Relaxed structures from a DFT study of gaseous AlCl2(dmp); name: dichloro(3-dimethylaminopropyl)aluminium

They can include metastable forms and fragments. An ion may have rearranged or come apart. Learned potentials proposed many of the starting structures.

The neutral form of AlCl2(dmp) (1 Al, 5 C, 2 Cl, 12 H and 1 N atoms, singlet), relaxed in ωB97X-D3(BJ):
21
pbc="F F F"
Al 1.371 0.434 0.899
Cl 1.849 -1.055 2.353
Cl 1.372 2.399 1.715
C 1.961 0.027 -0.927
C 0.696 -0.475 -1.659
C -0.354 -0.968 -0.657
N -0.553 0.042 0.425
C -1.192 1.265 -0.106
C -1.373 -0.507 1.522
H 2.431 0.859 -1.471
H 2.713 -0.778 -0.873
H 0.26 0.327 -2.275
H 0.906 -1.302 -2.358
H 0.006 -1.884 -0.162
H -1.326 -1.193 -1.13
H -0.53 1.758 -0.829
H -2.147 1.011 -0.596
H -1.37 1.964 0.72
H -2.394 -0.725 1.166
H -1.419 0.226 2.339
H -0.907 -1.424 1.903

The cation of AlCl2(dmp) (1 Al, 5 C, 2 Cl, 12 H and 1 N atoms, charge +1, doublet), relaxed in ωB97X-D3(BJ):
21
pbc="F F F"
Al 0.839 1.105 0.982
Cl 2.726 0.533 1.592
Cl -0.259 2.708 1.667
C 1.067 1.556 -1.259
C 0.111 0.523 -1.769
C 0.119 -0.753 -0.925
N -0.249 -0.446 0.497
C -1.704 -0.133 0.615
C 0.065 -1.619 1.366
H 0.84 2.621 -1.38
H 2.135 1.298 -1.183
H -0.902 0.937 -1.876
H 0.44 0.254 -2.794
H 1.128 -1.191 -0.911
H -0.577 -1.508 -1.321
H -1.957 0.754 0.022
H -2.29 -0.996 0.265
H -1.944 0.075 1.665
H -0.543 -2.481 1.05
H -0.174 -1.373 2.41
H 1.13 -1.865 1.288

The anion of AlCl2(dmp) (1 Al, 5 C, 2 Cl, 12 H and 1 N atoms, charge -1, doublet), relaxed in ωB97X-D3(BJ):
21
pbc="F F F"
Al -0.185 -2.034 0.487
Cl 0.229 -2.547 -1.662
Cl 0.149 -4.028 1.501
C 1.419 -1.008 1.134
C 1.46 0.495 0.83
C 0.703 0.843 -0.453
N -0.677 0.362 -0.417
C -1.317 0.449 -1.718
C -1.478 1.023 0.598
H 2.253 -1.523 0.62
H 1.566 -1.198 2.211
H 2.493 0.881 0.719
H 1.03 1.07 1.669
H 0.731 1.941 -0.648
H 1.192 0.34 -1.303
H -2.302 -0.042 -1.675
H -1.457 1.504 -2.044
H -0.711 -0.086 -2.461
H -2.501 0.619 0.568
H -1.079 0.815 1.6
H -1.517 2.125 0.444

The neutral form of AlCl(dmp) (1 Al, 5 C, 1 Cl, 12 H and 1 N atoms, doublet), relaxed in ωB97X-D3(BJ):
20
pbc="F F F"
Al -1.203 1.14 0.902
Cl -1.392 0.285 2.888
C 0.573 2.016 0.678
C 1.463 1.013 -0.082
C 0.961 -0.418 0.12
N -0.503 -0.501 -0.148
C -1.041 -1.806 0.274
C -0.795 -0.28 -1.578
H 0.565 2.998 0.182
H 0.963 2.179 1.698
H 1.479 1.246 -1.159
H 2.518 1.047 0.241
H 1.098 -0.715 1.171
H 1.493 -1.15 -0.516
H -2.132 -1.809 0.142
H -0.598 -2.618 -0.327
H -0.821 -1.963 1.336
H -1.875 -0.389 -1.745
H -0.25 -1.01 -2.202
H -0.504 0.736 -1.874

The cation of AlCl(dmp) (1 Al, 5 C, 1 Cl, 12 H and 1 N atoms, charge +1, singlet), relaxed in ωB97X-D3(BJ):
20
pbc="F F F"
Al 1.229 -0.951 -0.645
Cl 2.815 -0.595 -1.887
C 0.161 -2.219 0.322
C -1.058 -1.349 0.709
C -0.634 0.1 0.98
N 0.214 0.626 -0.151
C 1.019 1.804 0.265
C -0.623 0.975 -1.335
H -0.12 -3.127 -0.229
H 0.707 -2.555 1.222
H -1.561 -1.73 1.611
H -1.816 -1.376 -0.09
H -0.008 0.143 1.885
H -1.49 0.776 1.129
H 0.353 2.621 0.58
H 1.638 2.138 -0.579
H 1.672 1.529 1.105
H -1.327 1.779 -1.072
H 0.028 1.313 -2.154
H -1.199 0.098 -1.667

The anion of AlCl(dmp) (1 Al, 5 C, 1 Cl, 12 H and 1 N atoms, charge -1, singlet), relaxed in ωB97X-D3(BJ):
20
pbc="F F F"
Al -1.232 -1.633 0.487
Cl 0.635 -3.048 0.085
C -0.325 -0.621 2.057
C 0.523 0.571 1.577
C 0.961 0.372 0.125
N -0.185 -0.009 -0.718
C 0.246 -0.443 -2.044
C -1.163 1.072 -0.83
H -1.057 -0.29 2.818
H 0.319 -1.376 2.545
H 1.437 0.745 2.179
H -0.052 1.513 1.654
H 1.454 1.279 -0.29
H 1.673 -0.464 0.074
H -0.627 -0.814 -2.603
H 0.956 -1.273 -1.936
H 0.716 0.389 -2.609
H -0.699 1.993 -1.242
H -1.598 1.294 0.154
H -1.983 0.745 -1.484
